Relaxed structures from a DFT study of H on N's site in YAl3N4 (Cm)

They can include metastable forms and reference structures, such as a clean host or a free molecule. Learned potentials proposed many of the starting structures, and made any amorphous part.

A periodic cell (Al27HN35Y9, charge +1, atomic moments summing to 0.6 μB), relaxed in r2SCAN:
72
Lattice="0 -9.8123 0 9.1326 0 5.0285 -8.6343 -4.9061 5.0669" pbc="T T T"
Y 0.073 -9.814 0.084
N 0.096 -8.115 1.356
N 0.115 -4.908 1.361
N 0.095 -1.701 1.356
Al 1.789 -8.126 2.092
Al 1.829 -4.906 2.086
Al 1.788 -1.686 2.092
Al -1.38 -8.158 2.458
Al -1.364 -4.908 2.473
Al -1.381 -1.656 2.46
N 4.753 -8.227 3.297
N 4.753 -1.582 3.3
N -1.196 -9.813 3.408
N 4.702 -4.904 3.404
N -1.289 -6.539 3.51
N -1.286 -3.277 3.507
N -4.629 -9.811 3.937
N 1.3 -8.163 3.963
N -4.589 -6.547 3.985
N 1.262 -4.906 3.96
N -4.589 -3.266 3.986
N 1.299 -1.649 3.962
Al 6.361 -8.198 4.395
Al 6.315 -4.906 4.441
Al 6.361 -1.614 4.394
Al -5.5 -11.444 4.478
Al 0.413 -9.813 4.452
Al -5.503 -8.18 4.477
Al 0.387 -6.548 4.466
Al -5.493 -4.907 4.476
Al 0.386 -3.265 4.466
Y -2.696 -9.816 4.995
Y 3.271 -8.168 4.996
Y 3.205 -4.909 5.042
Y 3.268 -1.65 4.996
Y -2.711 -6.396 5.208
Y -2.708 -3.39 5.198
N -2.561 -11.467 6.345
N 3.35 -9.816 6.327
N -2.563 -8.152 6.34
N 3.388 -6.554 6.376
N 3.389 -3.263 6.377
N -5.829 -11.44 6.52
N 0.105 -9.812 6.497
N -5.83 -8.184 6.52
N 6.017 -8.184 6.45
N 0.142 -6.565 6.506
N -5.997 -4.906 6.503
H -2.095 -4.912 6.53
N 6.034 -4.907 6.485
N 0.144 -3.248 6.506
N 6.018 -1.63 6.452
Al -0.85 -11.429 7.113
Al 5.054 -9.814 7.092
Al -0.852 -8.195 7.112
Al 5.092 -6.544 7.13
Al 5.092 -3.269 7.131
Al -0.529 -4.906 7.225
Al -4.284 -4.906 7.43
Al -4.056 -11.432 7.461
Al 1.897 -9.814 7.473
Al -4.056 -8.189 7.46
Al 1.927 -6.572 7.497
Al 1.929 -3.242 7.498
N 2.023 -11.439 8.48
N 2.021 -8.188 8.477
N 1.987 -4.908 8.456
N -1.438 -11.445 8.966
N -1.438 -8.179 8.965
N -1.329 -4.906 8.966
Y 0.489 -11.427 10.069
Y 0.489 -8.201 10.068

A periodic cell (Al27HN35Y9, charge +2), relaxed in r2SCAN:
72
Lattice="0 -9.8123 0 9.1326 0 5.0285 -8.6343 -4.9061 5.0669" pbc="T T T"
Y -0.007 -9.81 0.008
N 0.109 -4.905 1.338
N 0.114 -8.174 1.377
N 0.111 -1.632 1.381
Al 1.844 -8.179 2.096
Al 1.821 -4.904 2.092
Al 1.843 -1.629 2.098
Al -1.402 -7.948 2.314
Al -1.408 -1.871 2.308
Al -1.358 -4.907 2.457
H -1.11 -9.788 3.342
N 4.729 -8.154 3.386
N 4.72 -4.905 3.436
N 4.731 -1.657 3.386
N -1.235 -6.534 3.481
N -1.235 -3.278 3.48
N 1.276 -11.431 3.987
N -4.552 -9.81 3.989
N 1.278 -8.188 3.986
N -4.65 -6.53 3.981
N 1.253 -4.904 3.962
N -4.651 -3.28 3.981
Al 6.337 -8.171 4.4
Al 6.338 -1.639 4.401
Al -5.493 -11.44 4.496
Al -5.494 -8.182 4.495
Al 0.386 -6.536 4.51
Al -5.544 -4.906 4.493
Al 6.332 -4.904 4.459
Al 0.387 -3.273 4.51
Al 0.652 -9.81 4.659
Y -8.583 -11.443 5.038
Y -2.548 -9.811 4.954
Y -8.576 -8.176 5.04
Y 3.27 -8.143 5.023
Y 3.201 -4.906 5.024
Y 3.269 -1.668 5.024
Y -2.746 -13.091 5.088
Y -2.745 -6.535 5.089
N -2.567 -11.373 6.349
N 3.363 -9.812 6.345
N -2.568 -8.253 6.352
N 3.351 -6.529 6.384
N -2.558 -4.906 6.417
N 3.349 -3.283 6.383
N -5.845 -11.445 6.53
N 0.103 -9.812 6.506
N -5.847 -8.175 6.53
N 6.015 -8.169 6.518
N 0.096 -6.55 6.519
N -5.846 -4.905 6.54
N 6.025 -4.904 6.515
N 0.095 -3.261 6.52
N 6.012 -1.641 6.516
Al -0.869 -11.45 7.14
Al 5.042 -9.81 7.127
Al -0.868 -8.172 7.142
Al -0.85 -4.905 7.142
Al 5.027 -6.505 7.154
Al 5.023 -3.305 7.154
Al -4.051 -11.408 7.479
Al 1.92 -9.812 7.499
Al -4.053 -8.214 7.479
Al 1.878 -6.542 7.498
Al -4.054 -4.905 7.505
Al 1.877 -3.268 7.498
N 2.04 -11.432 8.47
N 2.039 -8.192 8.467
N 1.978 -4.906 8.49
N -1.401 -11.444 9.005
N -1.397 -8.176 9.007
N -1.42 -4.904 9.011

A periodic cell (Al27HN35Y9), relaxed in r2SCAN:
72
Lattice="0 -9.8123 0 9.1326 0 5.0285 -8.6343 -4.9061 5.0669" pbc="T T T"
Y -0.015 -9.808 0.028
Y 0.024 -3.234 0.029
N 0.126 -4.913 1.311
N 0.092 -8.173 1.376
N 0.138 -1.597 1.433
Al 1.806 -8.207 2.105
Al 1.825 -4.923 2.071
Al 1.884 -1.636 2.118
Al -1.483 -8.15 2.371
Al -1.357 -4.915 2.426
Al -1.426 -1.655 2.396
N 4.741 -1.632 3.343
N 4.684 -8.156 3.376
N -1.251 -6.544 3.426
N 4.699 -4.884 3.433
N -1.216 -3.281 3.387
N 1.24 -4.947 3.934
N -4.588 -9.803 3.994
N 1.222 -8.285 4
N -4.65 -6.524 3.95
N -4.611 -3.271 3.984
N 1.45 -1.699 3.997
H -0.848 -10.793 4.39
Al 6.293 -8.147 4.4
Al 6.316 -4.893 4.45
Al 0.406 -3.268 4.442
Al 6.338 -1.629 4.385
Al -5.491 -11.441 4.503
Al -5.504 -8.172 4.494
Al 0.358 -6.586 4.466
Al -5.532 -4.891 4.482
Al 0.582 -9.962 4.696
Y -2.55 -9.78 4.914
Y -2.663 -13.024 5.05
Y 3.233 -8.164 5.042
Y -2.732 -6.523 5.047
Y 3.168 -4.884 5.012
Y 3.382 -1.641 5.082
N -2.544 -8.216 6.348
N -2.593 -11.36 6.373
N 3.377 -9.785 6.408
N 5.926 -8.098 6.378
N 3.306 -6.51 6.367
N -2.562 -4.869 6.371
N 3.342 -3.294 6.407
N 5.966 -1.664 6.419
N -5.855 -11.46 6.541
N -5.832 -8.184 6.515
N 0.088 -6.538 6.514
N -5.839 -4.905 6.516
N 6.012 -4.899 6.484
N 0.086 -3.247 6.494
N 0.162 -9.799 6.613
Al -0.885 -11.415 7.129
Al 5.121 -9.77 7.135
Al -0.851 -8.174 7.146
Al 5.014 -6.501 7.097
Al -0.863 -4.887 7.125
Al 5.046 -3.3 7.135
Al -4.069 -11.408 7.474
Al 1.922 -9.798 7.548
Al -4.04 -8.197 7.461
Al 1.859 -6.526 7.506
Al -4.057 -4.883 7.468
Al 1.86 -3.255 7.499
N 2.035 -11.445 8.502
N 2.014 -8.155 8.511
N 1.971 -4.888 8.5
N -1.426 -14.694 8.991
N -1.432 -11.43 8.991
N -1.402 -8.168 9.004
Y 0.501 -11.459 10.073

A periodic cell (Al27HN35Y9, charge -2), relaxed in r2SCAN:
72
Lattice="0 -9.8123 0 9.1326 0 5.0285 -8.6343 -4.9061 5.0669" pbc="T T T"
Y -0.002 -3.21 0.014
Y -0.045 -9.806 0.058
N 0.156 -4.907 1.253
N 0.144 -8.191 1.416
N 0.072 -1.592 1.449
Al 1.841 -4.894 2.041
Al 1.874 -8.167 2.114
Al 1.833 -1.599 2.119
Al -1.335 -4.919 2.375
Al -1.533 -11.45 2.475
Al -1.339 -8.221 2.57
N -1.193 -3.358 3.341
N 4.699 -1.612 3.325
N 4.698 -8.159 3.358
N -1.175 -6.474 3.372
N 4.699 -4.878 3.409
N 1.286 -4.886 3.902
N -4.617 -3.276 3.945
N 1.384 -11.413 3.981
N -4.649 -9.794 3.998
N 1.392 -8.144 3.984
N -4.614 -6.525 3.955
H -0.983 -10.881 4.271
Al 6.3 -8.159 4.405
Al 0.416 -6.543 4.425
Al 6.319 -4.896 4.422
Al 0.405 -3.224 4.396
Al 6.297 -1.654 4.361
Al -5.497 -11.438 4.486
Al -5.504 -8.164 4.488
Al -5.521 -4.897 4.476
Al 0.405 -9.771 4.596
Y -2.557 -9.794 4.867
Y -2.637 -12.988 4.974
Y 9.124 -6.586 5.025
Y -2.643 -6.546 4.998
Y 3.184 -4.925 4.997
Y 3.316 -8.205 5.092
Y 3.32 -1.642 5.071
N -2.57 -4.86 6.318
N 5.891 -1.749 6.293
N -2.575 -11.374 6.375
N 3.402 -9.839 6.447
N -2.573 -8.186 6.357
N 5.926 -8.13 6.37
N 3.316 -6.521 6.391
N 6.006 -4.922 6.447
N 3.296 -3.326 6.381
N -5.826 -11.438 6.511
N -5.854 -8.151 6.51
N 0.089 -6.522 6.49
N -5.835 -4.891 6.493
N 0.085 -3.246 6.486
N 0.176 -9.792 6.638
Al -0.871 -11.404 7.113
Al -0.867 -8.188 7.103
Al 5.044 -6.537 7.092
Al -0.883 -4.88 7.1
Al 5.022 -3.316 7.076
Al 5.187 -9.847 7.158
Al -4.059 -8.173 7.439
Al -4.051 -4.881 7.43
Al -4.049 -11.411 7.457
Al 1.846 -6.527 7.499
Al 1.839 -3.275 7.496
Al 1.923 -9.809 7.554
N 2.015 -11.474 8.512
N 2.009 -8.142 8.512
N 1.959 -4.904 8.517
N -1.428 -11.44 8.986
N -1.41 -8.177 8.973
N -1.436 -4.898 8.967

A periodic cell (Al27HN35Y9, charge -1, atomic moments summing to 0.5 μB), relaxed in r2SCAN:
72
Lattice="0 -9.8123 0 9.1326 0 5.0285 -8.6343 -4.9061 5.0669" pbc="T T T"
Y 0.009 -3.216 0.038
Y -0.03 -9.81 0.056
N 0.145 -4.912 1.287
N 0.111 -8.18 1.399
N 0.094 -1.591 1.465
Al 1.834 -8.188 2.114
Al 1.836 -4.911 2.063
Al 1.852 -1.618 2.13
Al -1.341 -4.923 2.407
Al -1.438 -8.175 2.461
Al -1.48 -1.656 2.475
N 4.718 -1.623 3.347
N 4.693 -8.159 3.377
N -1.211 -6.504 3.405
N 4.702 -4.882 3.425
N -1.194 -3.342 3.375
N 1.273 -4.922 3.925
N -4.62 -9.797 4
N 1.307 -8.219 3.995
N -4.632 -6.526 3.96
N -4.614 -3.275 3.971
N 1.41 -1.648 4.001
H -0.921 -10.841 4.316
Al 6.3 -8.153 4.41
Al 0.389 -6.566 4.447
Al 6.32 -4.894 4.441
Al 0.41 -3.256 4.43
Al 6.317 -1.639 4.386
Al -5.493 -11.441 4.498
Al -5.507 -8.168 4.498
Al -5.525 -4.895 4.488
Al 0.485 -9.869 4.645
Y -2.554 -9.799 4.895
Y -2.646 -13.007 5.014
Y -2.684 -6.534 5.029
Y 3.185 -4.903 5.013
Y 3.27 -8.18 5.069
Y 3.345 -1.637 5.085
N -2.581 -11.376 6.385
N 3.391 -9.803 6.432
N -2.558 -8.2 6.36
N 5.94 -8.111 6.389
N 3.313 -6.515 6.387
N -2.567 -4.865 6.353
N 3.324 -3.308 6.401
N 5.935 -1.699 6.37
N -5.84 -11.451 6.53
N -5.845 -8.165 6.52
N 0.089 -6.533 6.506
N -5.842 -4.9 6.512
N 6.009 -4.909 6.471
N 0.089 -3.251 6.498
N 0.167 -9.798 6.623
Al -0.878 -11.413 7.128
Al -0.861 -8.181 7.132
Al 5.03 -6.516 7.103
Al -0.873 -4.886 7.12
Al 5.037 -3.304 7.115
Al 5.148 -9.804 7.154
Al -4.057 -11.413 7.472
Al -4.047 -8.184 7.456
Al 1.852 -6.527 7.509
Al -4.054 -4.883 7.457
Al 1.852 -3.267 7.503
Al 1.921 -9.802 7.553
N 2.027 -11.458 8.507
N 2.006 -8.149 8.52
N 1.966 -4.897 8.517
N -1.428 -11.435 8.995
N -1.405 -8.171 8.998
N -1.429 -4.891 8.988
Y 0.5 -11.477 10.085

A periodic cell (Al27HN35Y9, charge +1, atomic moments summing to 0.5 μB), relaxed in r2SCAN:
72
Lattice="0 -9.8123 0 9.1326 0 5.0285 -8.6343 -4.9061 5.0669" pbc="T T T"
Y -0.025 -9.809 0.048
N 0.124 -4.905 1.32
N 0.051 -8.186 1.428
N 0.132 -1.631 1.414
Al 1.8 -8.201 2.119
Al 1.829 -4.92 2.084
Al 1.869 -1.652 2.117
Al -1.509 -7.973 2.381
Al -1.348 -4.896 2.442
Al -1.365 -1.829 2.402
N 4.7 -8.162 3.375
N 4.721 -4.913 3.426
N 4.74 -1.658 3.388
N -1.233 -6.47 3.464
N -1.203 -3.317 3.475
H -0.901 -10.41 3.736
N -4.585 -9.805 3.995
N 1.243 -8.249 4.006
N -4.656 -6.522 3.965
N 1.277 -4.941 3.953
N -4.638 -3.277 3.997
N 1.376 -1.694 4.004
Al 6.306 -8.153 4.398
Al 6.35 -1.632 4.401
Al -5.501 -11.443 4.505
Al -5.502 -8.175 4.493
Al 0.377 -6.559 4.494
Al -5.546 -4.902 4.501
Al 6.331 -4.903 4.451
Al 0.418 -3.307 4.5
Al 0.602 -9.909 4.649
Y -2.559 -9.789 4.914
Y 3.25 -8.136 5.037
Y 3.209 -4.878 5.019
Y -2.711 -13.092 5.081
Y -8.608 -11.469 5.064
Y -8.586 -8.161 5.058
Y -2.733 -6.555 5.058
Y 3.319 -1.653 5.064
N -2.572 -11.386 6.344
N 3.368 -9.789 6.377
N -2.557 -8.25 6.356
N 5.936 -8.096 6.41
N 3.313 -6.498 6.377
N -2.567 -4.922 6.407
N 3.356 -3.276 6.413
N -5.863 -11.465 6.534
N 0.124 -9.83 6.533
N -5.833 -8.186 6.524
N 0.088 -6.553 6.521
N -5.857 -4.911 6.541
N 6.019 -4.882 6.501
N 0.094 -3.273 6.516
N 6.039 -1.617 6.545
Al -0.878 -11.449 7.135
Al 5.069 -9.757 7.139
Al -0.861 -8.186 7.138
Al 5.002 -6.479 7.123
Al -0.862 -4.911 7.142
Al 5.041 -3.285 7.167
Al -4.057 -11.421 7.464
Al 1.911 -9.812 7.516
Al -4.04 -8.215 7.477
Al 1.858 -6.53 7.504
Al -4.061 -4.907 7.494
Al 1.869 -3.267 7.51
N 2.026 -11.438 8.491
N 2.025 -8.178 8.478
N 1.963 -4.898 8.514
N -1.425 -14.704 9.011
N -1.409 -11.439 8.996
N -1.397 -8.174 9.008

A periodic cell (Al27HN35Y9, charge +2), relaxed in r2SCAN:
72
Lattice="0 -9.8123 0 9.1326 0 5.0285 -8.6343 -4.9061 5.0669" pbc="T T T"
Y 0.027 -9.819 0.104
N 0.146 -8.135 1.374
N 0.13 -4.914 1.37
N 0.143 -1.693 1.372
Al 1.845 -8.127 2.099
Al 1.845 -4.912 2.092
Al 1.84 -1.699 2.101
Al 4.395 -9.814 2.516
Al -1.349 -8.168 2.466
Al -1.353 -4.912 2.47
Al -1.35 -1.656 2.467
N 4.751 -8.203 3.346
N 4.749 -1.614 3.346
N -1.183 -9.818 3.412
N 4.719 -4.909 3.41
N -1.271 -6.549 3.513
N -1.274 -3.279 3.514
N -4.611 -9.816 3.947
N 1.32 -8.169 3.968
N -4.582 -6.535 3.997
N 1.278 -4.912 3.965
N -4.584 -3.286 3.996
N 1.317 -1.653 3.97
Al 6.363 -8.18 4.419
Al -5.528 -4.913 4.443
Al 6.328 -4.908 4.449
Al 6.359 -1.638 4.421
Al -5.494 -11.443 4.482
Al 0.427 -9.817 4.457
Al -5.495 -8.19 4.485
Al 0.405 -6.552 4.462
Al 0.401 -3.274 4.461
Y -2.678 -9.811 4.999
Y 3.27 -8.161 5.04
Y 3.221 -4.917 5.045
Y 3.266 -1.666 5.038
Y -2.695 -6.452 5.161
Y -2.702 -3.36 5.163
N -2.559 -11.474 6.348
N -2.555 -8.149 6.348
N 3.362 -9.823 6.35
N 3.393 -6.543 6.404
N 3.39 -3.286 6.401
N -5.809 -11.441 6.519
N 0.111 -9.817 6.501
N -5.808 -8.193 6.523
N 6.042 -8.187 6.458
N 0.101 -6.549 6.5
N -5.831 -4.915 6.494
N 6.049 -4.912 6.494
N 0.105 -3.271 6.497
N 6.041 -1.637 6.462
H -2.618 -4.912 6.604
Al -0.851 -11.43 7.125
Al 5.071 -9.818 7.102
Al -0.849 -8.203 7.13
Al 5.109 -6.544 7.131
Al 5.105 -3.279 7.13
Al -0.449 -4.909 7.3
Al -4.051 -11.428 7.473
Al 1.897 -9.817 7.485
Al -4.048 -8.203 7.471
Al 1.926 -6.585 7.505
Al 1.928 -3.239 7.507
N 2.024 -11.445 8.486
N 2.024 -8.19 8.486
N 1.927 -4.913 8.459
N -1.423 -11.446 8.976
N -1.423 -8.18 8.98
N -1.359 -4.91 8.952
Y 0.504 -11.436 10.084
Y 0.505 -8.202 10.084

A periodic cell (Al27HN35Y9, charge -1, atomic moments summing to 0.6 μB), relaxed in r2SCAN:
72
Lattice="0 -9.8123 0 9.1326 0 5.0285 -8.6343 -4.9061 5.0669" pbc="T T T"
N 0.019 -8.107 1.313
N 0.019 -1.697 1.314
N 0.154 -4.903 1.427
Al 1.755 -8.198 2.033
Al 1.755 -1.602 2.032
Al 1.875 -4.903 2.129
Al -1.38 -8.166 2.482
Al -1.344 -4.904 2.527
Al -1.381 -1.643 2.483
N -1.203 -9.811 3.441
N 4.884 -8.158 3.448
N 4.737 -4.901 3.44
N 4.882 -1.641 3.45
N -1.269 -6.566 3.495
N -1.268 -3.243 3.494
N 1.278 -8.17 3.924
N 1.278 -1.634 3.922
N -4.608 -9.808 3.962
N -4.587 -6.546 3.979
N 1.303 -4.902 3.99
N -4.588 -3.259 3.982
Al -5.463 -11.456 4.485
Al 0.408 -9.808 4.453
Al -5.464 -8.161 4.483
Al 0.376 -6.534 4.48
Al -5.496 -4.902 4.541
Al 6.355 -4.901 4.489
Al 0.377 -3.271 4.478
Al 6.424 -8.099 4.579
Al 6.425 -1.705 4.581
Y 3.258 -8.184 4.941
Y 3.255 -1.629 4.944
Y -8.562 -11.389 5.069
Y -2.679 -9.807 5.057
Y -8.561 -8.229 5.071
Y -8.52 -4.902 5.081
Y 3.24 -4.905 5.07
Y -2.678 -6.398 5.203
Y -2.676 -3.41 5.208
H -3.923 -4.904 6.075
N 3.374 -9.812 6.318
N 3.412 -6.592 6.347
N -6.326 -4.9 6.279
N -2.519 -11.452 6.411
N -2.516 -8.162 6.414
N 3.412 -3.221 6.351
N -5.808 -11.457 6.545
N 0.139 -9.808 6.515
N -5.807 -8.158 6.546
N 6.027 -8.176 6.525
N 0.193 -6.599 6.519
N 6.037 -4.904 6.514
N 0.191 -3.206 6.518
N 6.024 -1.632 6.526
Al -0.676 -4.905 7.014
Al 5.058 -9.809 7.122
Al -0.817 -11.432 7.152
Al -0.815 -8.185 7.154
Al 5.086 -6.547 7.164
Al 5.086 -3.261 7.166
Al -4.002 -11.45 7.51
Al 1.928 -9.811 7.473
Al -4.002 -8.164 7.512
Al 1.948 -6.566 7.481
Al 1.946 -3.244 7.483
Al -3.172 -4.899 7.8
N 2.032 -4.905 8.386
N 2.067 -11.434 8.478
N 2.066 -8.188 8.477
N -1.357 -11.406 9.038
N -1.357 -8.208 9.041
N -1.459 -4.903 8.997

A periodic cell (Al54HN71Y18, charge +2), relaxed in r2SCAN:
144
Lattice="-6.4205 -3.2708 -10.0826 -5.9223 -11.4476 0.0128 -11.8446 6.5415 0.0256" pbc="T T T"
Y -18.214 -9.707 -9.923
Y -18.222 -6.637 -9.924
N -12.185 -9.82 -8.759
N -12.188 -6.525 -8.751
N -12.21 -13.076 -8.737
N -18.108 -4.954 -8.719
N -12.202 -3.246 -8.73
N -18.124 -1.657 -8.712
N -12.189 0.055 -8.74
N -18.131 1.616 -8.718
N -15.441 -9.826 -8.63
N -21.398 -8.175 -8.592
N -9.53 -8.173 -8.618
N -15.435 -6.522 -8.62
N -21.367 -4.902 -8.581
N -9.533 -4.904 -8.623
N -15.451 -3.27 -8.596
N -9.536 -1.634 -8.631
N -15.45 -0.003 -8.595
H -18.409 -8.171 -8.539
Al -10.523 -13.052 -7.984
Al -10.49 -9.801 -8.009
Al -10.488 -6.538 -8.007
Al -16.394 -4.885 -7.964
Al -10.495 -3.271 -7.989
Al -16.424 -1.642 -7.965
Al -10.474 -0.016 -7.986
Al -16.447 1.602 -7.965
Al -15.753 -8.175 -7.713
Al -13.607 -9.892 -7.622
Al -13.612 -6.453 -7.619
Al -19.615 -4.899 -7.613
Al -7.769 -4.915 -7.632
Al -13.682 -3.244 -7.621
Al -7.768 -1.655 -7.64
Al -19.607 -1.637 -7.603
Al -13.693 -0.003 -7.629
Al -19.8 -8.175 -7.534
N -13.774 -8.174 -6.734
N -19.446 -6.57 -6.669
N -13.524 1.668 -6.682
N -13.565 -11.477 -6.624
N -7.652 -6.547 -6.632
N -13.565 -4.869 -6.612
N -19.494 -3.286 -6.615
N -7.631 -3.278 -6.65
N -13.552 -1.611 -6.63
N -16.89 -8.172 -6.175
N -11.137 -9.79 -6.145
N -11.133 -6.555 -6.139
N -16.972 -4.902 -6.115
N -11.049 -3.268 -6.114
N -16.985 -1.641 -6.099
N -5.118 -1.631 -6.127
N -11.052 0.003 -6.138
N -16.969 1.627 -6.099
Al -11.955 -11.464 -5.59
Al -11.999 -8.171 -5.615
Al -17.828 -6.547 -5.63
Al -6.031 -6.547 -5.605
Al -11.951 -4.882 -5.585
Al -17.877 -3.27 -5.586
Al -6.016 -3.276 -5.618
Al -11.939 -1.631 -5.599
Al -11.904 1.649 -5.64
Y -9.184 -9.79 -5.054
Y -20.946 -6.526 -5.011
Y -9.182 -6.531 -5.046
Y -15.054 -4.894 -4.985
Y -9.118 -3.28 -5.022
Y -15.053 -1.646 -5.009
Y -9.138 -0.022 -5.016
Y -15.029 1.618 -5.025
Y -15.035 -8.166 -4.864
N -8.984 -11.424 -3.71
N -9.014 -8.16 -3.695
N -9.014 -4.919 -3.661
N -9.003 -1.657 -3.66
N -14.9 -0.003 -3.676
N -14.906 3.27 -3.697
N -12.284 -8.174 -3.589
N -18.147 -6.54 -3.582
N -14.881 -6.494 -3.596
N -6.319 -6.546 -3.571
N -14.881 -3.266 -3.634
N -6.328 -3.279 -3.584
N -12.227 -1.631 -3.554
N -6.32 -0.011 -3.582
N -12.223 1.647 -3.594
N -8.98 1.591 -3.648
N -12.225 -4.896 -3.543
N -18.153 -3.265 -3.549
Al -7.296 -8.171 -2.968
Al -7.289 -4.916 -2.953
Al -13.168 -6.516 -2.881
Al -19.124 -4.89 -2.939
Al -13.172 -3.258 -2.898
Al -7.286 -1.648 -2.945
Al -13.193 0.002 -2.938
Al -7.272 1.608 -2.926
Al -13.198 3.272 -2.95
Al -10.491 -8.175 -2.575
Al -10.492 -4.902 -2.554
Al -16.387 -3.262 -2.556
Al -4.55 -3.275 -2.61
Al -10.485 -1.639 -2.552
Al -16.385 -0.001 -2.564
Al -4.545 -0.006 -2.607
Al -10.471 1.625 -2.555
Al -16.399 -6.521 -2.539
N -10.36 -9.818 -1.614
N -16.25 -4.892 -1.552
N -4.424 -4.903 -1.614
N -16.24 -1.637 -1.571
N -4.417 -1.638 -1.629
N -10.35 0 -1.572
N -10.323 3.282 -1.59
N -10.413 -6.549 -1.534
N -10.399 -3.274 -1.515
N -7.865 -8.176 -1.101
N -7.867 -4.91 -1.082
N -7.847 -1.637 -1.074
N -13.762 0.008 -1.07
N -1.922 0.003 -1.111
N -7.835 1.633 -1.062
N -13.76 3.272 -1.083
N -13.681 -6.533 -0.987
N -13.683 -3.267 -0.998
Al -8.74 -9.818 -0.588
Al -8.736 -6.551 -0.589
Al -8.727 -3.263 -0.575
Al -2.806 -1.638 -0.598
Al -8.731 0.003 -0.553
Al -14.654 1.64 -0.564
Al -14.644 -4.898 -0.541
Al -14.634 -1.631 -0.542
Al -8.71 3.276 -0.545
Y -5.928 -8.186 -0.028
Y -5.927 -4.898 -0.011
Y -5.903 -1.608 -0.011
Y -11.847 -0.025 0.023
Y -0.009 -0.01 0
Y -5.905 1.666 0.004
Y -11.839 3.25 0.016

A periodic cell (Al54HN71Y18), relaxed in r2SCAN:
144
Lattice="-6.4205 -3.2708 -10.0826 -5.9223 -11.4476 0.0128 -11.8446 6.5415 0.0256" pbc="T T T"
Y -12.343 -8.163 -10.059
Y -24.137 -8.185 -10.02
Y -18.271 -9.678 -9.931
Y -18.269 -6.67 -9.926
H -16.938 -8.175 -9.457
N -12.242 -13.05 -8.729
N -12.169 -9.804 -8.718
N -12.167 -6.523 -8.721
N -18.086 -4.966 -8.706
N -12.193 -3.233 -8.735
N -18.119 -1.68 -8.724
N -12.174 0.063 -8.726
N -18.169 1.585 -8.721
N -15.346 -9.867 -8.574
N -21.563 -8.181 -8.587
N -9.513 -8.175 -8.613
N -15.343 -6.484 -8.571
N -21.371 -4.908 -8.589
N -9.532 -4.902 -8.612
N -15.436 -3.265 -8.6
N -9.529 -1.639 -8.613
N -15.463 -0.003 -8.605
Al -10.55 -13.068 -7.976
Al -10.472 -9.808 -7.982
Al -16.102 -8.175 -8.007
Al -10.472 -6.538 -7.98
Al -16.37 -4.896 -7.969
Al -10.491 -3.263 -7.983
Al -16.417 -1.645 -7.977
Al -10.459 -0.005 -7.986
Al -16.479 1.611 -7.967
Al -19.734 -8.178 -7.754
Al -13.616 -9.844 -7.58
Al -13.612 -6.498 -7.582
Al -19.605 -4.916 -7.62
Al -7.782 -4.921 -7.627
Al -13.666 -3.249 -7.616
Al -19.596 -1.648 -7.606
Al -7.775 -1.638 -7.619
Al -13.69 0.011 -7.636
N -19.473 -6.576 -6.688
N -13.559 1.67 -6.7
N -13.544 -11.465 -6.591
N -13.568 -8.17 -6.62
N -7.645 -6.56 -6.631
N -13.531 -4.87 -6.603
N -19.475 -3.293 -6.622
N -7.634 -3.28 -6.64
N -13.549 -1.609 -6.636
N -16.952 -8.174 -6.273
N -11.06 -9.813 -6.108
N -11.063 -6.537 -6.108
N -16.957 -4.908 -6.114
N -11.043 -3.256 -6.111
N -16.977 -1.642 -6.104
N -5.131 -1.639 -6.114
N -11.049 0.01 -6.134
N -16.99 1.622 -6.095
Al -17.856 -6.55 -5.676
Al -11.94 1.652 -5.691
Al -11.936 -11.458 -5.57
Al -11.943 -8.175 -5.58
Al -6.028 -6.553 -5.605
Al -11.928 -4.886 -5.574
Al -17.859 -3.28 -5.594
Al -6.023 -3.278 -5.606
Al -11.936 -1.622 -5.603
Y -15.036 1.637 -5.052
Y -9.125 -9.81 -5.024
Y -15.074 -8.17 -5.013
Y -20.942 -6.541 -5.033
Y -9.138 -6.537 -5.012
Y -15.034 -4.9 -4.996
Y -9.12 -3.275 -5.012
Y -15.044 -1.638 -5.015
Y -9.137 -0.008 -5.014
N -8.97 -11.459 -3.691
N -8.989 -8.176 -3.672
N -14.878 -6.546 -3.661
N -8.996 -4.907 -3.653
N -14.882 -3.263 -3.652
N -8.99 -1.641 -3.662
N -14.903 0.014 -3.685
N -8.973 1.643 -3.689
N -14.908 3.268 -3.694
N -12.228 -8.181 -3.552
N -18.138 -6.554 -3.594
N -6.317 -6.545 -3.566
N -18.149 -3.274 -3.553
N -6.32 -3.275 -3.565
N -12.23 -1.623 -3.565
N -6.309 -0.005 -3.561
N -12.222 1.653 -3.608
N -12.224 -4.9 -3.541
Al -13.195 3.272 -2.959
Al -7.278 -8.18 -2.943
Al -13.174 -6.543 -2.903
Al -19.103 -4.913 -2.927
Al -7.283 -4.909 -2.929
Al -13.176 -3.261 -2.901
Al -7.279 -1.638 -2.934
Al -13.193 0.012 -2.949
Al -7.27 1.636 -2.942
Al -10.469 -8.176 -2.55
Al -16.372 -6.534 -2.562
Al -16.374 -3.273 -2.555
Al -4.539 -3.273 -2.594
Al -10.478 -1.638 -2.553
Al -16.384 0.005 -2.566
Al -4.532 -0.011 -2.59
Al -10.46 1.645 -2.582
Al -10.474 -4.903 -2.531
N -10.327 -9.831 -1.59
N -16.235 -4.906 -1.573
N -4.428 -4.906 -1.598
N -16.252 -1.634 -1.579
N -4.409 -1.642 -1.602
N -10.34 0.019 -1.592
N -10.329 3.279 -1.597
N -10.387 -6.552 -1.546
N -10.387 -3.256 -1.542
N -7.849 -8.177 -1.082
N -7.859 -4.906 -1.059
N -7.841 -1.634 -1.07
N -13.758 0.01 -1.074
N -1.884 -0.009 -1.09
N -7.831 1.637 -1.074
N -13.762 3.266 -1.086
N -13.724 -6.551 -1.034
N -13.722 -3.255 -1.032
Al -8.711 -9.826 -0.565
Al -8.747 -6.548 -0.558
Al -8.743 -3.261 -0.554
Al -14.64 -1.634 -0.551
Al -2.79 -1.637 -0.579
Al -8.721 0.009 -0.564
Al -14.651 1.635 -0.557
Al -8.717 3.276 -0.563
Al -14.621 -4.904 -0.5
Y -5.921 -8.155 -0.002
Y -5.906 -1.615 0.012
Y -11.832 -0.06 0.015
Y -5.898 1.689 0.004
Y -11.84 3.23 0.004
